Relaxed structures from a DFT study of these cases:
- Mg on Ga's site with added H near the interface of amorphous SiO2 on amorphous InGaZnO4 (model 2)
- Mg on Ga's site near the interface of amorphous SiO2 on amorphous InGaZnO4 (model 2)

They can include metastable forms and reference structures, such as a clean host or a free molecule. Learned potentials proposed many of the starting structures, and made any amorphous part.

A periodic cell (Ga19HIn20MgO150Si35Zn20, charge +1, net moment 1 μB), relaxed in HSE06:
246
Lattice="11 0 0 0 11 0 0 0 26.7144" pbc="T T T"
In 8.268 5.604 0.007
O 1.334 6.967 0.046
O 3.541 9.122 0.108
In 10.983 9.1 0.073
Zn 8.922 1.099 0.196
O 6.906 1.329 0.161
O 7.178 3.843 0.539
Zn 10.613 3.409 0.57
O 6.735 6.856 0.696
O 6.842 9.407 0.928
Zn 5.851 0.028 1.027
O 9.723 10.554 0.997
Ga 2.526 10.563 1.088
Zn 2.763 7.663 1.257
O 9.895 7.848 1.357
O 9.418 2.362 1.732
Zn 2.252 2.66 1.663
Zn 0.023 6.287 1.666
O 4.024 6.339 1.755
O 1.482 9.181 1.796
O 4.181 0.037 1.853
O 0.855 4.154 1.933
O 9.079 5.349 2.013
O 1.562 0.913 2.071
In 8.584 9.209 2.266
Zn 10.478 0.795 2.442
In 7.918 3.489 2.636
In 5.818 6.723 2.581
O 3.387 3.404 2.969
O 1.425 6.78 2.975
In 2.928 5.371 3.276
O 6.576 2.1 3.414
O 7.52 7.713 3.431
O 8.902 10.845 3.545
O 6.838 5.165 3.634
Ga 1.524 8.535 3.629
Ga 4.49 10.287 3.553
Ga 8.661 6.09 3.742
O 3.442 8.79 3.746
In 0.18 3.69 3.845
O 6.301 10.251 3.76
Zn 4.737 2.45 3.934
Zn 1.856 0.737 4.073
O 0.201 1.703 4.251
Ga 7.321 0.711 4.41
O 9.251 4.12 4.379
O 4.49 6.359 4.444
O 3.75 0.694 4.514
O 0.858 10.006 4.581
O 9.94 6.881 4.734
Zn 10.055 0.17 5.146
O 1.608 4.673 5.134
Zn 6.891 8.753 5.099
Ga 5.806 5.248 5.287
O 4.61 3.744 5.514
Ga 3.68 7.802 5.468
O 8.578 1.411 5.64
O 1.752 7.825 5.574
O 4.981 9.123 5.947
O 6.103 0.974 6.226
Ga 2.857 3.709 6.191
In 0.238 6.397 6.223
O 6.637 6.837 6.164
O 8.253 9.651 6.159
In 9.048 3.301 6.398
O 7.112 4.342 6.355
Ga 1.091 9.522 6.453
In 4.204 0.195 6.567
O 2.533 1.9 6.6
O 0.012 0.036 6.878
Zn 6.119 2.774 7.004
O 3.912 6.81 7.064
Zn 7.794 0.445 7.294
O 9.536 5.314 7.263
Ga 7.761 5.888 7.294
O 2.663 9.957 7.321
Ga 0.881 1.524 7.448
O 10.876 3.052 7.424
Zn 5.512 7.876 7.448
O 10.866 8.397 7.498
Ga 9.056 8.903 7.589
O 2.874 4.229 7.943
O 7.936 2.358 8.095
O 1.062 6.144 8.254
Ga 3.003 6.05 8.444
O 8.218 7.447 8.395
O 5.072 3.305 8.498
O 4.373 0.635 8.737
Zn 10.946 4.547 8.703
Zn 3.218 2.424 8.788
O 8.378 10.167 8.807
O 6.962 5.403 9.099
O 5.415 8.726 9.104
O 1.49 1.487 9.199
H 6.285 6.089 9.22
In 3.555 9.715 9.231
Ga 0.616 7.904 9.276
O 2.514 7.87 9.599
Ga 8.325 2.801 9.819
O 4.197 5.872 9.874
Ga 8.704 6.249 9.852
O 9.322 4.454 10.146
O 0.413 9.672 10.071
In 7.083 9.009 10.234
Zn 9.716 10.641 10.161
Mg 5.34 4.283 10.293
O 10.3 7.131 10.305
O 9.647 1.604 10.38
Ga 0.428 2.008 10.58
In 5.02 1.209 10.691
O 3.81 2.914 10.72
O 6.746 2.782 10.796
O 0.87 3.807 10.854
Ga 3.617 7.093 11.17
O 7.775 7.108 11.209
O 3.55 10.564 11.22
O 6.309 10.741 11.181
Ga 2.571 3.909 11.618
O 8.682 9.652 11.591
In 1.518 10.131 11.747
Zn 10.4 4.659 11.974
O 5.153 7.875 12.046
O 0.9 1.127 12.116
O 2.793 5.677 12.171
In 9.639 7.933 12.325
O 2.528 8.232 12.321
O 5.463 4.785 12.388
Zn 6.821 3.421 12.742
In 7.45 10.929 12.82
O 10.68 6.274 12.927
In 6.641 6.476 12.854
In 4.148 9.447 13.06
Zn 1.45 6.808 13.237
O 0.164 9.205 13.238
O 6.229 1.754 13.442
O 2.682 3.365 13.358
O 8.13 4.675 13.524
O 10.338 3.373 13.618
In 1.023 2.131 13.904
O 8.082 7.704 13.9
O 2.379 10.455 13.868
O 8.914 0.459 14.018
In 3.859 5.004 13.978
O 5.622 10.471 14.122
Si 1.045 9.784 14.483
Si 9.19 4.019 14.597
O 5.431 6.324 14.577
Si 5.607 0.998 14.747
O 2.417 6.339 14.976
O 4.162 1.554 15.178
O 0.181 10.986 15.164
Si 9.555 10.847 15.337
O 8.32 2.952 15.465
Si 8.126 8.07 15.485
O 4.004 8.31 15.55
O 1.344 8.643 15.57
O 9.11 9.329 15.627
O 1.694 2.528 15.724
O 9.909 4.926 15.753
Si 5.311 7.357 15.818
Si 2.54 7.635 15.944
O 6.579 8.323 15.943
O 6.589 1.092 16.024
Si 3.223 2.49 16.114
O 3.996 4.016 16.093
Si 7.965 1.79 16.529
O 8.618 6.962 16.516
O 9.162 0.721 16.619
Si 9.451 5.721 17.094
O 5.017 6.36 17.052
Si 4.71 4.807 17.385
O 2.531 7.471 17.534
O 3.238 1.989 17.633
O 6.074 4.069 17.713
O 7.846 2.306 18.042
O 8.52 4.848 18.069
O 10.627 6.264 18.058
O 0.82 0.787 18.359
Si 7.432 3.772 18.537
Si 2.092 1.769 18.747
O 3.743 4.735 18.651
Si 2.616 7.891 19.095
O 1.456 3.163 19.247
O 9.927 9.789 19.198
O 3.029 9.432 19.334
Si 10.922 0.057 19.511
Si 10.902 6.562 19.639
O 1.196 7.511 19.735
O 2.973 1.048 19.9
O 3.713 7.024 19.878
O 7.264 3.781 20.127
Si 3.828 5.443 20.115
O 9.992 1.142 20.298
O 0.127 5.138 20.398
O 9.749 7.443 20.373
Si 2.627 10.565 20.431
Si 9.353 9.003 20.541
Si 1.272 4.006 20.614
O 1.03 10.497 20.562
O 5.239 5.254 20.808
O 7.767 9.046 20.917
O 2.642 4.792 20.982
Si 6.471 4.417 21.382
Si 9.438 0.598 21.728
O 7.82 0.528 21.837
O 1.004 2.921 21.783
O 9.883 9.994 21.77
O 3.284 10.401 21.866
O 7.403 5.43 22.186
Si 7.319 9.998 22.181
O 5.869 3.231 22.288
O 5.735 9.829 22.302
O 10.052 1.539 22.882
Si 4.449 10.538 22.949
Si 0.466 2.282 23.153
O 4.883 1.038 23.343
O 8.822 7.383 23.343
O 9.649 4.991 23.402
Si 8.274 5.86 23.467
Si 5.3 2.561 23.613
O 7.938 9.736 23.67
O 1.362 1.209 23.999
O 3.934 3.271 24.181
O 0.465 3.465 24.244
O 3.894 9.823 24.277
O 0.954 5.985 24.374
Si 8.912 8.637 24.361
Si 10.779 4.881 24.516
O 6.428 2.733 24.776
O 7.513 5.595 24.837
O 10.357 9.101 24.84
O 3.201 7.315 24.915
Si 4.016 8.65 25.359
Si 2.083 6.295 25.485
O 5.596 8.319 25.468
Si 1.151 1.242 25.617
Si 3.449 3.435 25.703
O 8.187 8.166 25.763
O 2.809 4.89 25.94
O 10.717 1.771 26.145
O 10.191 4.889 26.055
O 2.312 2.336 26.239
O 1.5 10.793 26.24
Si 6.311 2.784 26.392
Si 6.779 8.219 26.53
O 4.71 3.051 26.682

A periodic cell (Ga19HIn20MgO150Si35Zn20, charge +1, net moment 1 μB), relaxed in HSE06:
246
Lattice="11 0 0 0 11 0 0 0 26.7144" pbc="T T T"
O 1.34 6.98 0.045
O 3.546 9.133 0.113
In 10.994 9.099 0.071
Zn 8.92 1.096 0.186
O 6.902 1.323 0.167
O 7.174 3.84 0.524
Zn 10.602 3.415 0.564
O 6.731 6.857 0.681
O 6.856 9.408 0.928
Zn 5.856 0.022 1.05
O 9.732 10.557 0.989
Ga 2.526 10.574 1.086
Zn 2.76 7.669 1.266
O 9.91 7.852 1.362
O 9.408 2.362 1.72
Zn 2.244 2.682 1.656
Zn 0.027 6.286 1.678
O 4.029 6.352 1.765
O 1.488 9.194 1.804
O 4.176 0.054 1.86
O 0.839 4.169 1.927
O 9.064 5.353 1.989
O 1.558 0.929 2.064
In 8.602 9.212 2.263
Zn 10.474 0.809 2.434
In 7.914 3.497 2.622
In 5.825 6.74 2.571
O 3.373 3.418 2.97
O 1.449 6.792 2.971
In 2.95 5.389 3.304
O 6.565 2.12 3.415
O 7.517 7.726 3.427
O 8.901 10.855 3.535
O 6.838 5.178 3.618
Ga 1.515 8.543 3.638
Ga 4.479 10.317 3.562
Ga 8.661 6.092 3.724
O 6.29 10.271 3.745
O 3.432 8.823 3.778
Zn 4.725 2.475 3.947
In 0.203 3.709 3.854
Zn 1.848 0.739 4.056
O 0.208 1.721 4.251
Ga 7.319 0.725 4.399
O 9.263 4.144 4.358
O 3.733 0.713 4.538
O 4.499 6.395 4.461
O 9.981 6.91 4.635
O 0.847 10.016 4.587
Zn 10.061 0.182 5.14
Zn 6.895 8.768 5.074
O 1.615 4.697 5.156
Ga 5.824 5.263 5.279
O 4.591 3.788 5.508
Ga 3.683 7.837 5.48
O 8.586 1.426 5.616
O 1.744 7.84 5.59
O 5.009 9.141 5.965
O 8.257 9.655 6.133
O 6.11 0.971 6.21
Ga 2.868 3.765 6.239
In 0.18 6.429 6.195
O 6.654 6.801 6.191
O 7.11 4.309 6.314
In 9.051 3.325 6.369
Ga 1.082 9.535 6.465
In 4.21 0.207 6.585
O 2.575 1.957 6.681
O 0.036 0.07 6.874
Zn 6.151 2.761 6.986
O 3.908 6.881 7.095
O 9.507 5.359 7.232
Zn 7.82 0.464 7.275
O 2.668 9.943 7.342
O 10.887 3.089 7.395
Ga 7.67 5.805 7.419
Zn 5.584 7.892 7.428
Ga 0.887 1.559 7.459
O 10.825 8.411 7.486
Ga 9.004 8.88 7.578
O 2.905 4.317 8
O 7.966 2.355 8.071
O 1 6.172 8.228
Ga 2.908 6.145 8.398
O 5.073 3.294 8.455
O 8.112 7.509 8.45
O 4.417 0.594 8.748
Zn 10.857 4.588 8.674
Zn 3.233 2.434 8.795
O 8.364 10.192 8.776
O 7.139 5.226 9.127
O 1.505 1.502 9.206
O 5.355 8.557 9.179
In 3.558 9.69 9.246
Ga 0.537 7.88 9.274
H 4.98 6.712 9.513
O 2.487 7.772 9.634
Ga 8.354 2.843 9.785
O 4.365 6.023 9.84
Ga 8.598 6.171 9.883
O 0.412 9.642 10.047
Zn 9.717 10.648 10.123
Mg 5.564 4.333 10.17
O 9.428 4.407 10.196
In 7.123 8.966 10.165
O 9.663 1.597 10.338
O 10.22 7.099 10.283
Ga 0.426 2.022 10.58
In 5.079 1.211 10.683
O 3.897 2.938 10.689
O 6.79 2.744 10.79
O 0.932 3.78 10.905
O 3.514 10.523 11.219
O 6.277 10.662 11.167
Ga 3.535 7.139 11.265
O 7.753 7.105 11.258
O 8.69 9.643 11.547
Ga 2.631 3.841 11.625
In 1.477 10.134 11.744
Zn 10.44 4.636 11.977
O 0.893 1.126 12.116
O 2.813 5.641 12.118
O 5.071 7.844 12.13
In 9.619 7.914 12.309
O 5.489 4.779 12.377
O 2.445 8.228 12.38
Zn 6.839 3.403 12.732
In 7.436 10.866 12.799
O 10.67 6.263 12.926
In 6.635 6.471 12.884
In 4.101 9.457 13.101
O 0.102 9.242 13.217
Zn 1.431 6.749 13.275
O 6.229 1.726 13.409
O 2.732 3.34 13.371
O 8.132 4.648 13.548
O 10.356 3.356 13.627
In 1.04 2.118 13.905
O 8.072 7.714 13.92
O 2.335 10.467 13.88
In 3.902 4.978 13.968
O 8.854 0.363 14.066
O 5.605 10.459 14.123
Si 1 9.768 14.47
Si 9.206 3.998 14.607
O 5.45 6.288 14.614
Si 5.607 0.992 14.728
O 2.436 6.288 14.966
O 4.162 1.551 15.161
O 0.148 10.943 15.207
Si 9.525 10.785 15.385
O 8.364 2.919 15.485
Si 8.105 8.037 15.515
O 3.983 8.295 15.513
O 1.312 8.571 15.492
O 1.7 2.522 15.724
O 9.12 9.261 15.713
O 9.931 4.918 15.751
Si 5.292 7.353 15.826
Si 2.526 7.604 15.915
O 6.576 1.097 16.011
O 6.556 8.322 15.959
Si 3.232 2.481 16.111
O 4.005 4.003 16.102
Si 7.957 1.766 16.539
O 8.532 6.877 16.523
O 9.129 0.673 16.657
Si 9.456 5.696 17.096
O 4.949 6.38 17.065
Si 4.731 4.806 17.379
O 2.492 7.483 17.505
O 3.244 1.964 17.625
O 6.149 4.144 17.627
O 10.62 6.308 18.035
O 7.801 2.28 18.05
O 8.61 4.778 18.107
O 0.82 0.785 18.358
Si 7.441 3.767 18.523
Si 2.097 1.761 18.742
O 3.824 4.673 18.683
Si 2.607 7.889 19.069
O 1.468 3.163 19.233
O 9.923 9.79 19.199
O 3.023 9.427 19.316
Si 10.921 0.056 19.509
Si 10.897 6.569 19.624
O 1.198 7.508 19.732
O 3.716 7.011 19.82
O 2.973 1.04 19.9
O 7.196 3.795 20.1
Si 3.836 5.442 20.119
O 9.995 1.144 20.297
O 0.116 5.134 20.363
O 9.75 7.446 20.372
Si 2.626 10.555 20.422
Si 9.352 9.006 20.543
Si 1.266 4.01 20.595
O 1.03 10.49 20.557
O 5.216 5.299 20.882
O 7.768 9.049 20.923
O 2.626 4.809 20.964
Si 6.459 4.432 21.386
Si 9.441 0.602 21.729
O 7.823 0.531 21.841
O 1 2.929 21.769
O 9.885 9.998 21.771
O 3.289 10.376 21.854
O 7.437 5.424 22.161
Si 7.323 10.002 22.188
O 5.876 3.238 22.293
O 5.74 9.832 22.314
O 10.055 1.547 22.879
Si 4.444 10.538 22.944
Si 0.471 2.29 23.144
O 4.862 1.047 23.319
O 8.828 7.388 23.335
O 9.67 5.001 23.389
Si 8.29 5.86 23.45
Si 5.293 2.561 23.608
O 7.946 9.74 23.675
O 1.364 1.215 23.992
O 3.933 3.279 24.18
O 0.48 3.473 24.235
O 3.888 9.834 24.278
O 0.968 5.993 24.374
Si 8.92 8.636 24.359
Si 10.793 4.889 24.51
O 6.42 2.713 24.774
O 7.518 5.587 24.812
O 10.365 9.099 24.839
O 3.213 7.324 24.92
Si 4.02 8.663 25.362
Si 2.093 6.305 25.488
O 5.603 8.344 25.464
Si 1.15 1.249 25.611
Si 3.448 3.441 25.702
O 8.195 8.157 25.759
O 2.816 4.899 25.945
O 10.194 4.894 26.043
O 10.713 1.776 26.135
O 2.306 2.347 26.235
O 1.503 10.801 26.236
Si 6.306 2.774 26.39
Si 6.786 8.226 26.525
O 4.706 3.049 26.681
In 8.262 5.6 26.701

A periodic cell (Ga19HIn20MgO150Si35Zn20), relaxed in HSE06:
246
Lattice="11 0 0 0 11 0 0 0 26.7144" pbc="T T T"
O 6.944 1.405 0.134
In 8.336 5.695 0.075
In 10.983 9.029 0.086
O 3.51 9.053 0.127
Zn 9.005 1.138 0.215
O 7.209 3.897 0.548
Zn 10.698 3.504 0.623
O 6.701 6.868 0.749
Zn 5.867 0.104 0.942
O 6.797 9.435 0.922
O 9.736 10.543 0.996
Ga 2.53 10.521 1.109
Zn 2.667 7.564 1.236
O 9.756 7.846 1.348
Zn 2.329 2.561 1.742
O 3.963 6.257 1.741
O 4.222 0.008 1.802
O 9.489 2.388 1.761
O 1.46 9.167 1.825
O 0.977 4.058 2.033
O 9.043 5.318 2.074
O 1.628 0.847 2.165
In 8.49 9.224 2.277
Zn 10.546 0.734 2.437
Zn 10.698 6.548 2.364
In 7.88 3.409 2.601
In 5.725 6.649 2.615
O 3.494 3.332 3.004
O 1.487 6.827 2.952
In 2.835 5.255 3.214
O 6.59 1.997 3.395
O 7.455 7.621 3.462
Ga 4.544 10.239 3.471
O 8.903 10.804 3.544
O 6.739 5.056 3.649
Ga 1.651 8.574 3.655
In 0.057 3.6 3.822
Ga 8.482 5.963 3.82
O 3.538 8.732 3.759
O 6.333 10.166 3.801
Zn 4.79 2.372 4.032
O 0.131 1.624 4.222
Zn 1.895 0.81 4.287
Ga 7.337 0.648 4.446
O 9.134 4.045 4.385
O 10.057 6.698 4.416
O 3.849 0.592 4.52
O 4.413 6.229 4.475
O 0.915 9.982 4.635
Zn 10.066 0.08 5.148
O 1.516 4.644 5.07
Zn 6.88 8.651 5.132
Ga 5.735 5.118 5.338
Ga 3.699 7.655 5.538
O 4.56 3.629 5.611
O 1.788 7.75 5.574
O 8.616 1.338 5.654
O 5.027 8.938 6.014
Ga 2.745 3.615 6.097
In 0.222 6.351 6.122
O 6.631 6.691 6.149
O 8.303 9.561 6.098
O 6.166 0.935 6.236
O 2.295 1.817 6.236
In 8.991 3.238 6.402
O 7.041 4.2 6.405
Ga 1.085 9.482 6.483
In 4.342 10.963 6.499
O 10.983 10.976 6.923
O 9.543 5.316 7.088
Zn 6.104 2.692 7.247
O 3.946 6.638 7.167
Zn 7.856 0.398 7.288
O 2.69 9.853 7.282
Ga 0.852 1.51 7.391
O 10.811 3.011 7.425
Ga 7.728 5.772 7.354
O 10.854 8.331 7.449
Zn 5.576 7.693 7.54
Ga 9.035 8.844 7.581
O 2.722 4.068 7.86
O 7.995 2.273 8.159
O 1.022 6.118 8.202
O 8.17 7.427 8.349
Ga 2.885 5.856 8.43
O 4.426 0.535 8.549
Zn 10.916 4.542 8.631
Zn 3.351 2.417 8.74
O 8.36 10.141 8.78
O 5.271 3.026 8.952
O 1.648 1.486 9.06
O 7.201 5.242 9.071
O 5.398 8.697 9.095
In 3.532 9.685 9.203
Ga 0.618 7.83 9.251
O 2.546 7.76 9.62
Ga 8.595 2.756 9.812
Ga 8.646 6.204 9.836
Mg 5.596 4.67 9.975
O 0.467 9.597 10.028
Zn 9.809 10.615 10.021
O 3.732 5.439 10.08
In 5.476 1.352 10.209
O 9.953 1.555 10.184
O 9.497 4.414 10.157
O 10.259 7.108 10.244
In 7.036 8.984 10.279
Ga 0.672 2.093 10.472
O 1.086 3.889 10.803
O 3.688 2.496 10.929
O 7.338 2.215 11.091
O 3.43 10.617 11.058
Ga 3.539 7.14 11.218
O 7.805 7.166 11.194
O 6.099 10.672 11.246
H 3.215 1.831 11.453
Ga 2.837 4.202 11.469
O 8.698 9.776 11.516
In 1.501 10.147 11.74
Zn 10.6 4.749 11.909
O 5.741 4.789 11.924
O 5.172 7.88 11.879
O 1.03 1.201 12.026
In 9.588 7.993 12.272
In 7.595 0.434 12.446
O 2.812 5.855 12.39
O 2.61 8.378 12.355
Zn 6.848 3.459 12.718
In 6.598 6.458 12.79
In 4.322 9.69 12.754
O 10.716 6.379 12.863
O 2.746 3.474 13.233
Zn 1.392 7.109 13.298
O 0.238 9.166 13.307
O 6.215 1.841 13.491
O 10.387 3.497 13.586
O 8.102 4.735 13.558
In 1.079 2.231 13.786
O 8.077 7.628 13.835
O 2.385 10.608 13.802
O 8.944 0.659 13.871
O 5.557 10.505 14.157
In 3.484 5.099 14.255
O 5.258 6.283 14.477
Si 1.105 9.931 14.489
Si 9.207 4.09 14.572
Si 5.609 1.01 14.748
O 0.148 0.119 15.055
O 2.186 6.514 15.132
O 4.165 1.589 15.213
Si 9.517 10.966 15.174
O 8.363 2.997 15.433
Si 8.139 8.113 15.377
O 9.012 9.455 15.378
O 1.703 2.64 15.627
O 4.013 8.293 15.675
O 1.431 8.937 15.714
O 9.889 4.993 15.762
Si 5.285 7.297 15.765
O 6.587 8.211 15.857
O 6.581 1.167 16.044
Si 3.191 2.478 16.119
Si 2.509 7.801 16.072
O 3.925 4.029 16.163
O 9.14 0.741 16.53
Si 7.979 1.85 16.495
O 8.81 7.173 16.483
O 5.089 6.285 17.017
Si 9.418 5.817 17.076
Si 4.674 4.791 17.443
O 3.122 1.962 17.628
O 2.502 7.556 17.651
O 5.949 3.945 17.85
O 8.306 5.032 17.947
O 7.947 2.41 18.007
O 10.571 6.212 18.144
O 0.739 0.795 18.407
Si 7.414 3.83 18.528
O 3.652 4.826 18.665
Si 2.011 1.779 18.774
Si 2.565 7.927 19.218
O 1.397 3.187 19.265
O 9.881 9.78 19.258
O 2.99 9.457 19.481
Si 10.854 0.064 19.565
Si 10.852 6.557 19.708
O 1.129 7.531 19.816
O 2.907 1.086 19.933
O 3.647 7.044 20.009
O 7.345 3.859 20.135
Si 3.79 5.455 20.158
O 9.914 1.139 20.349
O 9.684 7.433 20.428
O 0.109 5.147 20.484
Si 2.565 10.626 20.523
Si 9.295 8.996 20.596
O 0.968 10.545 20.633
Si 1.246 3.999 20.656
O 5.239 5.238 20.761
O 2.634 4.753 21.029
O 7.706 9.058 20.958
Si 6.479 4.438 21.376
Si 9.395 0.591 21.791
O 0.976 2.882 21.792
O 9.826 9.983 21.827
O 7.777 0.536 21.906
O 3.209 10.519 21.97
O 7.338 5.458 22.249
Si 7.254 10.009 22.223
O 5.864 3.233 22.254
O 5.663 9.879 22.309
O 10.038 1.519 22.937
Si 4.415 10.606 23.014
Si 0.454 2.272 23.184
O 4.886 1.093 23.408
O 9.605 4.981 23.413
O 8.798 7.388 23.378
Si 8.243 5.865 23.519
Si 5.303 2.625 23.619
O 7.851 9.717 23.711
O 1.372 1.225 24.032
O 3.946 3.356 24.18
O 0.456 3.481 24.237
O 0.923 6 24.298
Si 8.861 8.644 24.397
O 3.902 9.887 24.352
Si 10.759 4.892 24.511
O 6.449 2.819 24.757
O 3.207 7.342 24.797
O 7.523 5.613 24.91
O 10.295 9.14 24.866
Si 2.049 6.373 25.395
Si 3.995 8.646 25.366
O 5.573 8.3 25.474
Si 1.195 1.275 25.657
Si 3.451 3.52 25.707
O 8.149 8.154 25.798
O 2.762 4.963 25.908
O 10.201 4.903 26.053
O 10.776 1.831 26.193
O 2.361 2.376 26.25
O 1.528 10.822 26.269
Si 6.339 2.868 26.375
O 1.308 7.145 26.601
Si 6.734 8.212 26.56
O 4.739 3.157 26.664
